Relaxed point defects in MgInGaTe4 (I-4)

Each is one defect in a periodic cell, named by the atoms that it adds and removes. Nearby atoms may have rearranged, and its site needn't be the most stable one. Unless it was free, the lattice is the bulk crystal's, which may come from another functional.

Sb in place of one Te atom (Ga8In8Mg8SbTe31, charge +1), relaxed in r2SCAN+rVV10:
56
Lattice="-12.3779 0 0 0 -12.3779 0 -6.1889 -6.1889 12.1771" pbc="T T T"
Ga -3.18 -9.235 0.043
Mg -12.388 -12.406 0.074
Mg -6.215 -6.169 0.051
Te -10.576 -4.729 1.529
Te -4.473 -10.943 1.647
Te -8.078 -7.65 1.619
Te -1.799 -7.621 1.586
Te -4.414 -4.743 1.643
Te -1.851 -1.51 1.595
Te -7.941 -1.416 1.601
Te -10.579 -10.942 1.656
In -12.403 -9.277 2.995
In -6.235 -9.21 2.966
In -12.512 -3.265 2.965
In -6.174 -3.057 3.035
Te -10.832 -13.914 4.349
Te -10.908 -7.29 4.335
Te -13.985 -11.067 4.446
Te -4.683 -13.574 4.538
Te -14.168 -4.883 4.543
Te -7.763 -4.857 4.501
Te -4.623 -7.61 4.559
Te -8.236 -11.185 4.992
Ga -12.256 -12.373 5.933
Mg -9.115 -8.592 5.927
Mg -15.426 -15.294 6.084
Mg -15.467 -9.384 6.122
Ga -12.48 -6.154 6.109
Ga -6.105 -6.058 6.133
Mg -9.3 -3.121 6.091
Ga -6.297 -12.498 6.315
Sb -10.372 -10.851 7.054
Te -13.561 -13.894 7.666
Te -13.663 -7.89 7.688
Te -11.097 -4.56 7.693
Te -4.744 -4.481 7.701
Te -4.901 -10.784 7.754
Te -7.363 -7.682 7.786
Te -7.47 -14.243 7.851
In -15.435 -12.388 9.141
In -9.202 -12.43 9.126
In -15.405 -6.192 9.117
In -9.313 -6.162 9.158
Te -10.908 -8.047 10.493
Te -13.806 -16.776 10.573
Te -17.061 -14.196 10.559
Te -10.948 -14.095 10.583
Te -13.833 -10.597 10.594
Te -7.643 -10.612 10.588
Te -17.077 -7.905 10.58
Te -7.736 -16.821 10.705
Mg -6.167 -12.416 12.133
Mg -12.354 -6.243 12.106
Ga -15.487 -15.541 12.169
Ga -9.314 -9.332 12.155
Ga -15.469 -9.221 12.172

Sb in place of one Te atom (Ga8In8Mg8SbTe31, atomic moments summing to 0.5 μB), relaxed in r2SCAN+rVV10:
56
Lattice="-12.3779 0 0 0 -12.3779 0 -6.1889 -6.1889 12.1771" pbc="T T T"
Ga -9.289 -9.303 0.008
Ga -3.106 -9.291 0.012
Mg -12.369 -6.193 0.032
Mg -6.17 -6.212 0.013
Ga -3.056 -3.116 0.015
Mg -12.363 -0.01 0
Te -10.584 -10.936 1.621
Te -4.418 -10.943 1.601
Te -7.969 -7.67 1.601
Te -1.788 -7.662 1.606
Te -10.553 -4.699 1.593
Te -4.394 -4.734 1.618
Te -7.959 -1.457 1.581
Te -1.771 -1.459 1.607
In -12.394 -9.306 3.034
In -6.208 -9.316 3.045
In -6.19 -3.096 3.029
In -12.348 -3.068 3.051
Te -10.782 -7.446 4.405
Te -4.61 -13.68 4.5
Te -14.048 -11.07 4.456
Te -7.858 -11.045 4.54
Te -4.586 -7.521 4.483
Te -13.998 -4.852 4.472
Te -7.821 -4.844 4.507
Te -10.786 -13.655 4.553
Mg -9.234 -9.092 6.036
Mg -3.097 -15.451 6.06
Mg -9.282 -15.435 6.114
Ga -6.224 -12.38 6.129
Mg -3.1 -9.293 6.069
Ga -12.377 -6.176 6.064
Ga -6.179 -6.165 6.08
Ga -12.45 -12.311 6.156
Sb -11.01 -10.658 7.604
Te -13.703 -14.043 7.7
Te -4.87 -10.748 7.696
Te -13.666 -7.838 7.663
Te -7.445 -7.794 7.719
Te -11.065 -4.564 7.684
Te -4.853 -4.548 7.672
Te -7.525 -13.985 7.752
In -15.486 -12.414 9.118
In -9.355 -12.32 9.141
In -15.457 -6.192 9.101
In -9.279 -6.191 9.12
Te -13.824 -10.646 10.547
Te -13.852 -16.798 10.574
Te -7.671 -16.808 10.596
Te -17.104 -14.157 10.606
Te -10.91 -14.169 10.595
Te -7.637 -10.621 10.607
Te -17.08 -7.962 10.554
Te -10.874 -8.005 10.567
Ga -15.449 -9.265 12.144
Mg -12.368 -6.204 12.143

Sb in place of one Te atom (Ga16In16Mg16SbTe63, charge -1), relaxed in r2SCAN+rVV10:
112
Lattice="0 -12.3779 -12.1771 -12.3779 0 -12.1771 12.3779 0 -12.1771" pbc="T T T"
Te -1.619 -11.082 -32.067
Mg -3.067 -9.312 -30.464
Ga -6.171 -12.373 -30.442
Ga 0.078 -12.252 -30.365
Mg 3.031 -9.306 -30.405
Te -4.864 -10.746 -28.836
Te -1.296 -7.839 -28.843
Sb 1.183 -10.56 -28.748
In 2.995 -12.254 -27.533
Te -7.657 -10.61 -25.953
Te -1.462 -10.599 -25.959
Te -1.467 -4.428 -25.957
Te 4.725 -10.625 -25.939
Te -4.697 -7.96 -25.948
Te 1.506 -7.944 -25.921
Ga -9.28 -9.29 -24.353
Ga -3.086 -9.307 -24.353
Ga 3.137 -9.294 -24.352
Mg -6.181 -6.198 -24.357
Ga -3.078 -3.1 -24.358
Mg 0.009 -6.187 -24.343
Mg 0.005 -0.002 -24.344
Te -10.591 -10.914 -22.751
Te 1.792 -10.921 -22.762
Te 7.978 -10.92 -22.759
Te -7.965 -7.659 -22.753
Te -1.786 -7.655 -22.752
Te -4.397 -4.731 -22.758
Te 1.795 -4.727 -22.752
Te -4.406 -10.923 -22.742
Te 4.414 -7.642 -22.734
Te -1.778 -1.471 -22.749
In -6.195 -9.302 -21.303
In 0.011 -9.288 -21.335
In 6.206 -9.28 -21.32
In 12.364 -9.29 -21.305
In 0.027 -3.083 -21.298
Te -1.608 -11.054 -19.861
Te 4.581 -11.057 -19.863
Te -10.75 -7.495 -19.9
Te -4.566 -7.513 -19.87
Te 1.622 -7.517 -19.859
Te -7.795 -4.869 -19.864
Te -1.611 -4.877 -19.876
Te 4.571 -4.853 -19.852
Te -4.566 -1.327 -19.87
Te -7.812 -11.052 -19.839
Te 7.82 -7.508 -19.848
Te 1.608 -1.318 -19.836
Mg -3.094 -9.282 -18.267
Mg 3.105 -9.285 -18.266
Ga -12.36 -6.21 -18.274
Ga -6.178 -6.189 -18.261
Ga 0.006 -6.182 -18.265
Ga 6.193 -6.178 -18.263
Mg -9.281 -3.102 -18.269
Mg -3.081 -3.096 -18.274
Mg 9.278 -3.094 -18.26
Mg 3.11 -3.056 -18.248
Ga 6.171 -0.018 -18.244
Te -4.874 -10.744 -16.667
Te 1.314 -10.746 -16.665
Te -7.483 -7.827 -16.686
Te -1.308 -7.82 -16.668
Te 4.888 -7.822 -16.666
Te -11.059 -4.565 -16.665
Te -4.874 -4.546 -16.667
Te 1.314 -4.55 -16.664
Te 7.477 -4.531 -16.654
Te -7.492 -1.635 -16.675
Te -1.305 -1.636 -16.716
Te 4.879 -1.619 -16.619
In 9.285 -6.188 -15.265
In -3.05 -0.018 -15.258
In -9.26 -6.201 -15.242
In -3.091 -6.182 -15.229
In 3.101 -6.185 -15.238
Te -1.473 -10.612 -13.769
Te -4.709 -7.96 -13.777
Te 1.485 -7.961 -13.776
Te -7.654 -4.415 -13.774
Te -1.466 -4.415 -13.775
Te 4.716 -4.426 -13.762
Te -10.892 -1.773 -13.769
Te -4.696 -1.761 -13.778
Te 1.516 -1.767 -13.792
Te 7.676 -1.776 -13.77
Ga -3.092 -9.279 -12.173
Mg -6.184 -6.19 -12.173
Mg 0.008 -6.186 -12.176
Ga -9.269 -3.095 -12.168
Ga -3.088 -3.092 -12.18
Ga 3.082 -3.085 -12.184
Mg -6.176 -0.005 -12.175
Mg 0.028 -0.019 -12.212
Mg 6.185 -0.001 -12.181
Te -1.783 -7.642 -10.581
Te -4.398 -4.726 -10.575
Te 1.796 -4.733 -10.573
Te -7.969 -1.452 -10.57
Te -1.774 -1.456 -10.581
Te 4.405 -1.462 -10.574
In 0.001 -3.105 -9.151
In 6.192 -3.095 -9.155
In -6.183 -3.089 -9.14
Te -1.617 -4.866 -7.671
Te -4.569 -1.318 -7.677
Te 1.623 -1.327 -7.689
Ga 0.005 -0.006 -6.088
Te -1.303 -1.638 -4.485
In -3.093 0 -3.06
In 3.103 -0.005 -3.058
